Relaxed structures from a DFT study of these cases:
- MoCl5 adsorbed on a full inhibitor layer of acetylacetone (enol) (bound by Hacac + OH* → C5H7O2* + H2O; 2.8 per nm²) on wurtzite CoO(0001) with 5.7 bridging OH per nm² (a model of cobalt's native oxide)
- the reaction MoCl5 → MoCl4* + Cl* at a full inhibitor layer of acetylacetone (enol) (bound by Hacac + OH* → C5H7O2* + H2O; 2.8 per nm²) on wurtzite CoO(0001) with 5.7 bridging OH per nm² (a model of cobalt's native oxide)
- the reaction [C5H7O2]* + MoCl5 → Cl* + [C5H7O2]MoCl4* at a full inhibitor layer of acetylacetone (enol) (bound by Hacac + OH* → C5H7O2* + H2O; 2.8 per nm²) on wurtzite CoO(0001) with 5.7 bridging OH per nm² (a model of cobalt's native oxide)
- MoCl5 adsorbed on a full inhibitor layer of acetylacetone (enol) (bound by Hacac + OH* → C5H7O2* + H2O; 2.8 per nm²), less one molecule per cell, on wurtzite CoO(0001) with 5.7 bridging OH per nm² (a model of cobalt's native oxide)
- the reaction MoCl5 → MoCl4* + Cl* at a full inhibitor layer of acetylacetone (enol) (bound by Hacac + OH* → C5H7O2* + H2O; 2.8 per nm²), less one molecule per cell, on wurtzite CoO(0001) with 5.7 bridging OH per nm² (a model of cobalt's native oxide)
- the reaction [C5H7O2]* + MoCl5 → Cl* + [C5H7O2]MoCl4* at a full inhibitor layer of acetylacetone (enol) (bound by Hacac + OH* → C5H7O2* + H2O; 2.8 per nm²), less one molecule per cell, on wurtzite CoO(0001) with 5.7 bridging OH per nm² (a model of cobalt's native oxide)

They can include metastable forms and reference structures, such as a clean host or a free molecule. Learned potentials proposed many of the starting structures, and made any amorphous part.

A slab (C20Cl5Co48H40MoO60, net moment 1 μB), relaxed in r2SCAN+rVV10 with the first 40 atoms held:
174
Lattice="12.7368 0 0 -6.3684 11.0304 0 0 0 27.5" pbc="T T F"
H 1.754 0.906 6
H 8.122 0.905 6.001
H 0.161 3.662 6
H 6.529 3.664 6.001
H -1.429 6.42 6.001
H 4.937 6.42 6
H -3.023 9.176 6.001
H 3.343 9.177 6.001
O 1.616 0.841 6.953
O 7.983 0.842 6.953
O 4.662 0.851 7.036
O 11.029 0.853 7.035
O 0.023 3.599 6.952
O 3.07 3.609 7.035
O 6.391 3.6 6.953
O 9.437 3.61 7.036
O -1.568 6.356 6.953
O 1.477 6.366 7.035
O 4.799 6.357 6.953
O 7.845 6.368 7.035
O -3.161 9.113 6.953
O -0.115 9.124 7.035
O 3.206 9.114 6.953
O 6.253 9.125 7.036
Co -0.131 1.685 7.573
Co 6.237 1.686 7.574
Co -1.722 4.443 7.574
Co 4.645 4.444 7.574
Co -3.314 7.199 7.574
Co 3.053 7.201 7.574
Co -4.906 9.958 7.574
Co 1.461 9.959 7.574
Co 3.227 1.888 7.74
Co 9.595 1.89 7.74
Co 1.635 4.645 7.739
Co 8.002 4.647 7.74
Co 0.044 7.403 7.741
Co 6.411 7.405 7.739
Co -1.549 10.16 7.74
Co 4.818 10.162 7.739
O 6.294 1.822 9.549
O -0.076 1.867 9.527
O 4.746 4.543 9.523
O -1.663 4.61 9.54
O 3.176 7.319 9.525
O -3.208 7.362 9.52
O 1.55 10.125 9.512
O -4.843 10.213 9.51
O 3.183 1.797 9.709
O 9.507 1.869 9.676
O 1.59 4.55 9.71
O 7.891 4.603 9.707
O 0.018 7.318 9.684
O 6.364 7.363 9.688
O -1.579 10.141 9.669
O 4.715 10.072 9.657
Co -3.244 9.238 10.081
Co 7.886 0.918 10.216
Co 11.097 0.904 10.243
Co -0.087 3.687 10.216
Co -1.636 6.441 10.219
Co 4.75 6.365 10.18
Co 3.092 9.157 10.192
Co 1.503 0.995 10.261
Co 6.286 3.624 10.3
Co 9.506 3.706 10.346
Co 1.624 6.416 10.32
Co 7.974 6.463 10.332
Co 0 9.193 10.281
Co 6.359 9.239 10.261
Co 3.216 3.638 10.374
Co 4.77 0.915 10.454
O -3.281 9.314 11.978
O 7.978 0.849 12.13
O 4.856 6.23 12.105
O 3.057 9.046 12.114
O 11.036 0.737 12.166
O 1.427 1.191 12.231
O -0.127 3.675 12.19
O -1.566 6.478 12.17
O -0.024 9.147 12.211
O 6.374 9.298 12.217
O 6.309 3.533 12.254
O 3.256 3.623 12.327
O 9.496 3.715 12.314
O 1.657 6.388 12.306
O 7.993 6.539 12.317
O 4.783 0.862 12.427
Co -4.789 10.305 12.602
Co 1.564 4.5 12.697
Co 6.286 7.407 12.724
Co 7.87 4.624 12.812
Co -1.641 4.68 12.833
Co 3.33 7.267 12.784
Co -3.124 7.537 12.768
Co -0.273 1.851 12.858
Co 0.043 7.344 12.892
Co 1.565 10.048 12.898
Co 6.454 1.729 12.983
Co 9.516 1.742 12.959
Co -1.634 10.006 13.026
Co 4.635 9.98 12.951
Co 3.136 1.796 13.124
Co 4.834 4.544 13.141
O 4.794 8.12 13.975
O -2.252 8.546 14.169
O -3.848 10.995 14.21
O 6.63 5.088 14.323
O 3.115 10.54 14.336
O 11.045 2.079 14.359
O 8.114 2.286 14.378
O 0.27 10.74 14.36
O 1.594 3.956 14.628
H 2.463 4.343 14.914
O 3.911 5.193 14.883
H 4.901 7.972 14.92
H -1.823 8.168 14.947
O 3.832 2.243 14.971
Cl -1.691 5.136 15.11
H 6.914 9.576 15.13
H 8.645 6.631 15.17
Cl 0.603 7.481 15.189
H 0.949 4.306 15.27
C 6.754 5.719 15.433
C -4.184 10.9 15.449
C 10.856 2.167 15.63
C 8.348 2.447 15.628
C 2.94 10.371 15.599
C 0.456 10.596 15.624
H -4.336 8.826 15.705
C -4.984 9.698 15.825
H 6.25 2.69 15.932
C 4.324 5.813 15.926
C 8.111 6.032 15.915
H -1.613 10.252 15.947
H 5.052 10.391 15.936
H 0.068 1.401 16.014
H 8.698 5.119 16.026
C 3.381 1.924 16.113
C 9.612 2.385 16.224
C 5.662 6.096 16.208
C 1.703 10.427 16.229
C 2.566 0.809 16.388
C 4.144 10.068 16.439
C -0.68 2.026 16.5
C 7.168 2.685 16.52
H 2.696 7.061 16.456
C -0.75 10.62 16.494
H 4.207 8.989 16.615
H -0.228 3.007 16.659
H 5.406 0.62 16.784
O 0.634 4.939 16.88
C 3.321 6.292 16.915
H 8.108 6.567 16.86
H -5.348 9.735 16.851
H 4.488 3.532 17.025
H 7.269 3.637 17.045
Mo -0.494 6.175 17.143
H 5.875 6.602 17.139
Cl -2.267 7.809 17.142
H 2.64 5.493 17.197
H 7.116 1.911 17.287
H 9.627 2.499 17.301
C 3.736 2.794 17.288
H 1.697 10.259 17.298
H 2.265 0.65 17.415
H -0.608 10.03 17.398
H 4.069 10.543 17.416
H -0.93 1.628 17.483
H 2.832 3.308 17.629
H 3.789 6.695 17.81
H 4.088 2.189 18.127
Cl -1.746 4.962 18.684
Cl 0.662 7.425 18.704

A slab (C20Cl5Co48H40MoO60, net moment 1 μB), relaxed in r2SCAN+rVV10 with the first 40 atoms held:
174
Lattice="12.7368 0 0 -6.3684 11.0304 0 0 0 27.5" pbc="T T F"
H 1.754 0.906 6
H 8.122 0.905 6.001
H 0.161 3.662 6
H 6.529 3.664 6.001
H -1.429 6.42 6.001
H 4.937 6.42 6
H -3.023 9.176 6.001
H 3.343 9.177 6.001
O 1.616 0.841 6.953
O 7.983 0.842 6.953
O 4.662 0.851 7.036
O 11.029 0.853 7.035
O 0.023 3.599 6.952
O 3.07 3.609 7.035
O 6.391 3.6 6.953
O 9.437 3.61 7.036
O -1.568 6.356 6.953
O 1.477 6.366 7.035
O 4.799 6.357 6.953
O 7.845 6.368 7.035
O -3.161 9.113 6.953
O -0.115 9.124 7.035
O 3.206 9.114 6.953
O 6.253 9.125 7.036
Co -0.131 1.685 7.573
Co 6.237 1.686 7.574
Co -1.722 4.443 7.574
Co 4.645 4.444 7.574
Co -3.314 7.199 7.574
Co 3.053 7.201 7.574
Co -4.906 9.958 7.574
Co 1.461 9.959 7.574
Co 3.227 1.888 7.74
Co 9.595 1.89 7.74
Co 1.635 4.645 7.739
Co 8.002 4.647 7.74
Co 0.044 7.403 7.741
Co 6.411 7.405 7.739
Co -1.549 10.16 7.74
Co 4.818 10.162 7.739
O 6.301 1.825 9.543
O -0.065 1.855 9.533
O 4.745 4.542 9.524
O -1.652 4.587 9.535
O 3.156 7.304 9.528
O -3.213 7.358 9.517
O 1.557 10.13 9.508
O -4.832 10.204 9.516
O 3.172 1.808 9.71
O 9.517 1.861 9.676
O 1.59 4.57 9.717
O 7.898 4.596 9.709
O 0.014 7.33 9.677
O 6.35 7.356 9.689
O -1.57 10.137 9.67
O 4.728 10.07 9.657
Co -3.231 9.233 10.083
Co 7.891 0.918 10.217
Co -0.072 3.677 10.223
Co -1.628 6.428 10.187
Co 4.734 6.363 10.187
Co 3.098 9.151 10.169
Co 11.103 0.899 10.252
Co 1.507 0.983 10.278
Co 6.285 3.625 10.296
Co 9.515 3.695 10.347
Co 7.966 6.46 10.322
Co 0.014 9.193 10.297
Co 6.366 9.232 10.265
Co 4.77 0.921 10.424
Co 3.209 3.65 10.381
Co 1.597 6.434 10.365
O -3.241 9.285 11.989
O 7.974 0.872 12.129
O 4.811 6.233 12.116
O -1.567 6.423 12.119
O 3.074 9.054 12.085
O 11.043 0.728 12.177
O -0.092 3.649 12.198
O 0.007 9.172 12.214
O 6.384 9.285 12.223
O 1.442 1.14 12.265
O 6.289 3.531 12.251
O 3.246 3.639 12.34
O 9.499 3.704 12.315
O 1.571 6.441 12.346
O 7.972 6.541 12.309
O 4.768 0.884 12.391
Co -4.76 10.257 12.612
Co 1.568 4.543 12.708
Co 6.256 7.396 12.727
Co -3.111 7.495 12.696
Co 7.862 4.614 12.769
Co -1.624 4.65 12.81
Co 3.277 7.272 12.777
Co -0.256 1.832 12.868
Co 4.638 9.969 12.947
Co 1.59 10.055 12.88
Co 6.439 1.733 12.985
Co 9.519 1.729 12.976
Co -1.604 10.044 13.023
Co 3.141 1.796 13.094
Co -0.072 7.39 13.054
Co 4.823 4.554 13.164
O 4.765 8.12 13.974
O -1.858 8.31 13.991
O -3.743 10.849 14.23
O 6.635 5.081 14.284
O 3.07 10.526 14.324
O 0.238 10.812 14.326
O 11.06 2.06 14.367
O 8.138 2.287 14.404
O 1.611 4.092 14.665
H 4.859 7.999 14.923
O 3.772 2.228 14.951
H 2.461 4.498 14.984
O 3.968 5.213 14.971
H -1.875 8.19 14.956
Cl -1.467 5.138 15.106
H 8.703 6.632 15.053
H 6.882 9.539 15.085
H 0.907 4.47 15.215
Cl 0.805 7.482 15.306
C 6.831 5.707 15.387
C -4.209 10.852 15.435
C 10.893 2.258 15.629
C 8.381 2.493 15.645
C 2.888 10.411 15.593
C 0.412 10.696 15.595
H 8.81 5.048 15.763
C 8.227 5.97 15.786
H -4.432 8.783 15.799
C -5.056 9.681 15.822
H 0.254 2.489 15.93
H -1.666 10.409 15.92
H 4.997 10.364 15.903
H 6.289 2.787 15.965
C 4.433 5.829 15.993
C 3.291 1.923 16.082
C 9.654 2.479 16.229
C 5.786 6.108 16.211
C 1.65 10.519 16.214
C 2.456 0.817 16.344
C 4.086 10.108 16.439
C -0.629 2.192 16.492
C 7.212 2.76 16.544
C -0.796 10.771 16.459
H 2.843 7.085 16.623
H 5.389 0.785 16.715
H 4.108 9.039 16.676
H -0.472 1.158 16.812
H 8.315 6.42 16.77
H -5.483 9.782 16.818
H 4.425 3.487 17.026
C 3.481 6.302 17.04
Cl -2.182 7.892 16.988
H 7.341 3.708 17.07
O 0.729 4.97 17.067
H 6.05 6.609 17.132
Mo -0.372 6.239 17.175
H 7.148 1.985 17.31
H 9.682 2.674 17.294
C 3.62 2.796 17.259
H 2.804 5.508 17.342
H 1.636 10.38 17.287
H 2.079 0.711 17.352
H -0.735 2.811 17.382
H -0.674 10.206 17.381
H 4.043 10.644 17.387
H 2.725 3.367 17.526
H 3.998 6.687 17.916
H 3.884 2.194 18.131
Cl -1.779 5.144 18.687
Cl 0.677 7.551 18.758

A slab (C20Co48H40O60), relaxed in r2SCAN+rVV10 with the first 40 atoms held:
168
Lattice="12.7368 0 0 -6.3684 11.0304 0 0 0 25" pbc="T T F"
H 1.754 0.906 6.001
H 8.122 0.905 6.001
H 0.161 3.662 6
H 6.529 3.664 6.001
H -1.429 6.42 6.001
H 4.937 6.42 6.001
H -3.023 9.176 6.001
H 3.343 9.177 6.001
O 1.616 0.841 6.953
O 7.983 0.842 6.953
O 4.662 0.851 7.036
O 11.029 0.853 7.035
O 0.023 3.599 6.952
O 3.07 3.609 7.035
O 6.391 3.6 6.953
O 9.437 3.61 7.036
O -1.568 6.356 6.953
O 1.477 6.366 7.035
O 4.799 6.357 6.953
O 7.845 6.368 7.035
O -3.161 9.113 6.953
O -0.115 9.124 7.035
O 3.206 9.114 6.953
O 6.253 9.125 7.036
Co -0.131 1.685 7.573
Co 6.237 1.686 7.574
Co -1.722 4.443 7.574
Co 4.645 4.444 7.574
Co -3.314 7.199 7.574
Co 3.053 7.201 7.574
Co -4.906 9.958 7.574
Co 1.461 9.959 7.574
Co 3.227 1.888 7.74
Co 9.595 1.89 7.74
Co 1.635 4.645 7.739
Co 8.002 4.647 7.74
Co 0.044 7.403 7.741
Co 6.411 7.405 7.739
Co -1.549 10.16 7.74
Co 4.818 10.162 7.739
O -0.042 1.86 9.525
O -1.684 4.6 9.51
O 4.743 4.562 9.515
O -3.273 7.405 9.508
O 3.147 7.352 9.529
O 1.532 10.111 9.52
O -4.822 10.203 9.514
O 6.319 1.804 9.556
O 3.248 1.777 9.706
O 9.55 1.874 9.703
O 1.612 4.554 9.69
O 7.905 4.622 9.706
O 0.027 7.278 9.678
O 6.337 7.399 9.684
O -1.556 10.113 9.683
O 4.708 10.155 9.681
Co -1.683 6.448 10.107
Co -3.234 9.251 10.134
Co 7.929 0.908 10.203
Co 1.547 1 10.242
Co 6.297 3.636 10.233
Co -0.082 3.705 10.169
Co 4.724 6.392 10.151
Co 3.1 9.189 10.2
Co 6.347 9.281 10.246
Co 3.213 3.627 10.344
Co 7.935 6.484 10.332
Co 0.006 9.141 10.303
Co 11.153 0.968 10.374
Co 9.516 3.718 10.38
Co 1.631 6.393 10.358
Co 4.812 0.876 10.48
O -1.789 6.487 12.017
O 8.05 0.81 12.134
O -0.181 3.768 12.079
O 4.825 6.268 12.074
O 3.107 9.125 12.135
O -3.225 9.323 12.05
O 1.527 1.114 12.198
O 6.301 3.546 12.189
O 0.007 8.959 12.241
O 6.347 9.352 12.211
O 11.195 0.939 12.334
O 3.253 3.553 12.287
O 9.441 3.78 12.345
O 1.705 6.325 12.349
O 7.888 6.573 12.326
O 4.864 0.752 12.483
Co -4.776 10.268 12.631
Co 6.206 7.47 12.706
Co 1.563 4.415 12.824
Co 7.807 4.671 12.806
Co -0.057 7.092 12.777
Co 3.32 7.318 12.765
Co -3.219 7.529 12.782
Co 6.492 1.735 12.852
Co -1.671 4.743 12.879
Co 1.534 10.016 12.873
Co 9.523 1.817 13.002
Co -0.041 2.03 12.999
Co 4.796 4.518 13.01
Co 4.663 10.114 12.958
Co 3.2 1.736 13.081
Co -1.574 9.854 13.107
O 4.757 8.201 13.998
O -0.647 5.833 14.243
O 7.902 2.239 14.331
O 0.98 3.228 14.294
O 6.508 5.058 14.342
O -2.226 8.334 14.295
O 3.158 10.697 14.333
O -3.832 10.897 14.288
O 10.753 2.565 14.482
O 0.322 10.322 14.475
O 3.719 5.206 14.577
H 0.015 5.305 14.707
H -1.625 7.676 14.675
H 1.711 2.922 14.838
H 4.878 7.939 14.916
O 3.655 2.266 15.01
H 7.025 9.368 15.248
H 8.409 6.596 15.289
C 6.501 5.68 15.46
C -4.151 10.797 15.519
C 7.988 2.482 15.582
C 3.072 10.501 15.592
H 5.862 2.575 15.693
C 10.483 2.768 15.708
C 4.009 5.792 15.656
C 0.583 10.201 15.718
H 11.484 0.047 15.843
H -4.163 8.73 15.788
C -4.87 9.552 15.925
C 7.837 6.031 16.034
H 2.501 7.26 15.954
C 5.321 6.019 16.135
C 3.263 1.914 16.165
H 8.405 5.113 16.218
C 9.191 2.725 16.255
H -1.117 9.08 16.339
C 1.871 10.262 16.272
H -0.25 2.465 16.39
C 6.714 2.501 16.366
H -0.796 4.127 16.429
H 2.016 5.63 16.396
C 2.845 6.338 16.438
C 4.354 10.508 16.379
C 2.554 0.737 16.461
H 4.721 9.484 16.496
H -1.314 10.803 16.465
C -1.107 3.097 16.623
C -0.593 9.996 16.623
H 6.627 1.58 16.949
H 4.297 3.581 17.048
H 7.765 6.609 16.954
H -5.221 9.58 16.956
H 6.701 3.334 17.072
H 5.423 6.516 17.092
C 3.521 2.866 17.306
H 9.108 2.897 17.322
H 1.943 10.137 17.345
H 4.21 10.927 17.376
H 2.264 0.571 17.49
H 2.6 3.422 17.511
H 3.096 6.567 17.474
H -1.386 3.003 17.672
H -0.31 9.955 17.674
H 3.787 2.332 18.22

A slab (C20Co48H40O60), relaxed in r2SCAN+rVV10 with the first 40 atoms held:
168
Lattice="12.7368 0 0 -6.3684 11.0304 0 0 0 25" pbc="T T F"
H 1.754 0.906 6.001
H 8.122 0.905 6.001
H 0.161 3.662 6
H 6.529 3.664 6.001
H -1.429 6.42 6.001
H 4.937 6.42 6.001
H -3.023 9.176 6.001
H 3.343 9.177 6.001
O 1.616 0.841 6.953
O 7.983 0.842 6.953
O 4.662 0.851 7.036
O 11.029 0.853 7.035
O 0.023 3.599 6.952
O 3.07 3.609 7.035
O 6.391 3.6 6.953
O 9.437 3.61 7.036
O -1.568 6.356 6.953
O 1.477 6.366 7.035
O 4.799 6.357 6.953
O 7.845 6.368 7.035
O -3.161 9.113 6.953
O -0.115 9.124 7.035
O 3.206 9.114 6.953
O 6.253 9.125 7.036
Co -0.131 1.685 7.573
Co 6.237 1.686 7.574
Co -1.722 4.443 7.574
Co 4.645 4.444 7.574
Co -3.314 7.199 7.574
Co 3.053 7.201 7.574
Co -4.906 9.958 7.574
Co 1.461 9.959 7.574
Co 3.227 1.888 7.74
Co 9.595 1.89 7.74
Co 1.635 4.645 7.739
Co 8.002 4.647 7.74
Co 0.044 7.403 7.741
Co 6.411 7.405 7.739
Co -1.549 10.16 7.74
Co 4.818 10.162 7.739
O -0.048 1.872 9.524
O -1.669 4.594 9.518
O 4.741 4.558 9.517
O 3.147 7.344 9.533
O -3.265 7.398 9.511
O 1.534 10.117 9.519
O -4.826 10.182 9.508
O 6.309 1.805 9.554
O 3.245 1.784 9.696
O 9.536 1.882 9.699
O 1.614 4.55 9.694
O 7.912 4.629 9.708
O 0.033 7.277 9.681
O 6.34 7.391 9.688
O -1.556 10.125 9.687
O 4.71 10.149 9.679
Co -1.674 6.443 10.11
Co -3.231 9.249 10.12
Co 7.916 0.914 10.206
Co 1.55 0.988 10.202
Co 6.301 3.636 10.223
Co -0.07 3.706 10.208
Co 4.726 6.385 10.156
Co 3.099 9.184 10.189
Co 11.139 0.969 10.344
Co 7.938 6.486 10.344
Co 0.007 9.143 10.294
Co 6.344 9.27 10.254
Co 3.211 3.622 10.362
Co 9.521 3.724 10.386
Co 1.632 6.383 10.368
Co 4.796 0.896 10.493
O -1.772 6.493 12.026
O -3.215 9.323 12.043
O 8.023 0.83 12.136
O 1.539 1.041 12.133
O -0.137 3.779 12.132
O 4.825 6.263 12.082
O 3.101 9.122 12.125
O 6.327 3.55 12.178
O 0.012 8.964 12.235
O 6.337 9.344 12.218
O 11.148 0.922 12.303
O 3.251 3.554 12.291
O 7.895 6.583 12.346
O 9.452 3.802 12.351
O 1.704 6.32 12.362
O 4.813 0.807 12.489
Co 6.203 7.465 12.724
Co -4.773 10.238 12.653
Co 7.809 4.68 12.809
Co -0.04 7.094 12.787
Co 3.321 7.318 12.756
Co -3.202 7.539 12.77
Co 6.464 1.742 12.869
Co -0.042 1.965 12.88
Co 1.6 4.427 12.93
Co -1.646 4.752 12.896
Co 1.54 10.024 12.861
Co 9.509 1.831 12.994
Co 4.804 4.489 12.995
Co -1.554 9.907 13.027
Co 4.651 10.111 12.952
Co 3.094 1.756 13.226
O 4.745 8.202 14.003
O 1.329 2.795 14.119
O 6.453 5.05 14.342
O -0.551 5.786 14.286
O -2.157 8.328 14.312
O 3.129 10.712 14.318
O 7.939 2.258 14.357
O 10.818 2.6 14.405
O 0.295 10.4 14.428
O -3.881 10.882 14.365
O 3.64 5.147 14.535
H -1.13 6.391 14.776
H 4.837 7.934 14.923
H -2.75 8.793 14.911
O 3.881 2.148 15.087
H 1.251 2.883 15.07
H 8.234 6.748 15.297
H 6.874 9.495 15.263
C 6.402 5.693 15.448
C 8.074 2.562 15.589
C 10.573 2.893 15.619
C 3.9 5.757 15.609
C 3.021 10.566 15.582
C -4.289 10.914 15.58
C 0.531 10.296 15.675
H 5.954 2.619 15.793
H 11.418 0.131 15.851
H -0.487 4.131 15.959
C 7.718 6.112 16.027
H 2.503 7.312 15.997
C -5.134 9.761 16.036
C 5.205 6.014 16.099
C 3.342 1.932 16.203
C 9.298 2.87 16.204
H 8.356 5.234 16.164
H 1.837 5.697 16.167
H -4.491 8.887 16.182
C 1.809 10.363 16.251
H -1.46 10.762 16.262
C 6.836 2.583 16.429
C 2.721 6.302 16.369
H -1.03 9.063 16.39
C 4.289 10.591 16.386
C 2.433 0.882 16.479
H -0.278 2.454 16.504
C -0.984 3.291 16.459
H 4.662 9.569 16.51
C -0.66 10.079 16.559
H 6.794 1.673 17.035
H 4.308 3.666 17.038
H 5.282 6.528 17.05
H 7.614 6.646 16.971
H -5.644 9.964 16.976
H 6.836 3.432 17.116
H 9.246 3.11 17.259
H 1.862 10.266 17.328
C 3.686 2.837 17.363
H 2.912 6.373 17.44
H 4.131 11.017 17.377
H 2.051 0.808 17.49
H -1.267 3.573 17.472
H -0.429 10.212 17.615
H 2.77 3.224 17.818
H 4.214 2.275 18.139

A slab (C20Cl5Co48H40MoO60, net moment 2.9 μB), relaxed in r2SCAN+rVV10 with the first 40 atoms held:
174
Lattice="12.7368 0 0 -6.3684 11.0304 0 0 0 27.5" pbc="T T F"
H 1.754 0.906 6
H 8.122 0.905 6.001
H 0.161 3.662 6
H 6.529 3.664 6.001
H -1.429 6.42 6.001
H 4.937 6.42 6
H -3.023 9.176 6.001
H 3.343 9.177 6.001
O 1.616 0.841 6.953
O 7.983 0.842 6.953
O 4.662 0.851 7.036
O 11.029 0.853 7.035
O 0.023 3.599 6.952
O 3.07 3.609 7.035
O 6.391 3.6 6.953
O 9.437 3.61 7.036
O -1.568 6.356 6.953
O 1.477 6.366 7.035
O 4.799 6.357 6.953
O 7.845 6.368 7.035
O -3.161 9.113 6.953
O -0.115 9.124 7.035
O 3.206 9.114 6.953
O 6.253 9.125 7.036
Co -0.131 1.685 7.573
Co 6.237 1.686 7.574
Co -1.722 4.443 7.574
Co 4.645 4.444 7.574
Co -3.314 7.199 7.574
Co 3.053 7.201 7.574
Co -4.906 9.958 7.574
Co 1.461 9.959 7.574
Co 3.227 1.888 7.74
Co 9.595 1.89 7.74
Co 1.635 4.645 7.739
Co 8.002 4.647 7.74
Co 0.044 7.403 7.741
Co 6.411 7.405 7.739
Co -1.549 10.16 7.74
Co 4.818 10.162 7.739
O -0.089 1.822 9.535
O 6.322 1.88 9.549
O -1.662 4.601 9.526
O 4.725 4.579 9.537
O 3.101 7.334 9.521
O -3.224 7.363 9.55
O -4.778 10.105 9.516
O 1.577 10.114 9.503
O 1.553 4.443 9.65
O 3.176 1.786 9.665
O 9.55 1.822 9.685
O 7.905 4.618 9.699
O -0.053 7.274 9.668
O 6.287 7.34 9.672
O 4.726 10.09 9.677
O -1.602 10.16 9.679
Co 1.519 0.92 10.183
Co 7.899 0.917 10.194
Co 1.56 6.307 10.196
Co 4.674 6.398 10.227
Co -3.203 9.192 10.242
Co -0.006 9.173 10.181
Co 3.113 9.163 10.204
Co -0.126 3.646 10.263
Co 3.187 3.613 10.343
Co 6.289 3.693 10.307
Co 9.522 3.679 10.318
Co -1.688 6.39 10.292
Co 7.915 6.489 10.326
Co 6.371 9.204 10.272
Co 11.131 0.893 10.385
Co 4.774 0.97 10.409
O 7.929 0.808 12.104
O 1.516 0.975 12.095
O 1.539 6.103 12.106
O 0.023 9.066 12.098
O 3.118 9.11 12.106
O 3.291 3.538 12.248
O -0.19 3.684 12.187
O 9.51 3.68 12.242
O 4.639 6.418 12.154
O -3.045 9.245 12.2
O 6.454 9.255 12.194
O 11.098 0.767 12.346
O 6.333 3.761 12.28
O -1.653 6.367 12.251
O 7.87 6.618 12.286
O 4.788 1.007 12.37
Co 0.037 7.209 12.66
Co 3.008 7.275 12.746
Co -4.69 10.181 12.656
Co 7.959 4.723 12.778
Co -1.424 10.149 12.815
Co -0.099 1.83 12.888
Co 9.474 1.751 12.948
Co 6.459 1.888 12.853
Co 1.569 4.289 12.925
Co -3.175 7.424 12.906
Co 6.169 7.413 12.938
Co 1.553 10.026 12.927
Co 4.691 4.63 13.03
Co 4.701 9.939 12.991
Co -1.676 4.566 13.134
Co 3.069 1.772 13.219
O 1.27 2.663 14.093
O 5.071 8.461 14.217
O 7.961 2.267 14.285
O 10.839 2.526 14.349
O 3.057 5.036 14.309
O 0.017 10.582 14.253
O -3.851 10.929 14.336
O 2.893 10.594 14.398
O 5.784 5.613 14.463
Cl 1.492 7.74 14.505
O -2.367 7.87 14.681
H 4.397 8.066 14.785
Cl 8.842 5.274 14.894
H 1.364 2.56 15.044
O -1.031 5.438 14.956
H -0.108 5.729 15.015
H -2.626 8.732 15.035
O 3.877 2.19 15.118
H 6.312 10.529 15.126
H 7.363 9.16 15.388
C 1.941 0.029 15.485
C 0.137 10.546 15.537
C 8.116 2.4 15.552
C 10.616 2.429 15.616
C 3.095 5.241 15.57
C 5.461 5.985 15.647
C -5.585 10.169 15.736
C 2.635 10.496 15.652
H -1.955 10.758 15.722
H 1.189 4.331 15.831
H 6.016 2.247 15.867
H 7.199 7.197 15.867
H -0.185 1.725 16.149
C 3.374 1.903 16.243
C 9.355 2.362 16.195
C 4.206 5.782 16.218
Mo -2.178 6.488 16.22
C 1.355 10.526 16.206
H 4.652 10.839 16.248
C -1.108 10.466 16.33
C 2.34 0.96 16.434
C 6.895 2.663 16.354
H 6.761 3.75 16.396
C 1.886 4.952 16.384
C -0.932 2.426 16.521
H -0.49 3.424 16.521
C 6.492 6.66 16.488
H 1.386 5.892 16.635
H 4.053 9.22 16.584
C 3.784 10.282 16.585
H -1.242 9.44 16.678
H 6.85 10.138 16.78
H 7.079 5.929 17.052
H 5.316 0.045 17.231
H 6.037 7.342 17.206
H 9.323 2.386 17.274
H 4.383 3.513 17.263
H 2.136 4.483 17.333
H 4.091 6.032 17.266
Cl -3.498 8.154 17.342
H 1.294 10.448 17.283
H 1.899 0.885 17.418
H 6.993 2.299 17.376
Cl -0.293 7.329 17.357
H -1.197 2.174 17.546
C 3.91 2.561 17.487
H 3.532 10.568 17.604
H 4.657 1.905 17.939
Cl -2.611 5.043 17.984
H 3.122 2.689 18.228
